Relaxed surfaces of MgHfN2 (R-3m)

Miller indices refer to the conventional cell with roughly a = 3.2 Å, c = 15.3 Å. A slab's termination, or an adsorbate's site, needn't be the most stable one. Unless it was free, the lattice is the bulk crystal's, which may come from another functional.

A (10-14) slab (7 Hf, 7 Mg and 14 N atoms), relaxed in r2SCAN+rVV10:
28
Lattice="3.1753 0 0 0 6.2838 0 0 0 28.4745" pbc="T T F"
N 0 3.132 7.519
Mg 1.588 1.543 7.567
Hf 1.588 4.572 7.602
N 0 6.143 7.591
N 1.588 4.701 9.694
Hf 0 6.266 9.728
N 1.588 1.468 9.821
Mg 0 3.091 9.779
N 0 0.015 11.958
Hf 1.588 1.531 12.008
N 0 3.063 12.039
Mg 1.588 4.685 11.998
Mg 0 0 14.237
N 1.588 1.623 14.199
Hf 0 3.142 14.237
N 1.588 4.661 14.276
N 0 3.221 16.436
Mg 1.588 1.599 16.476
Hf 1.588 4.752 16.467
N 0 6.268 16.516
Hf 0 0.018 18.746
Mg 0 3.192 18.695
N 1.588 4.816 18.654
N 1.588 1.582 18.78
N 0 0.14 20.883
Hf 1.588 1.712 20.872
Mg 1.588 4.741 20.907
N 0 3.152 20.955
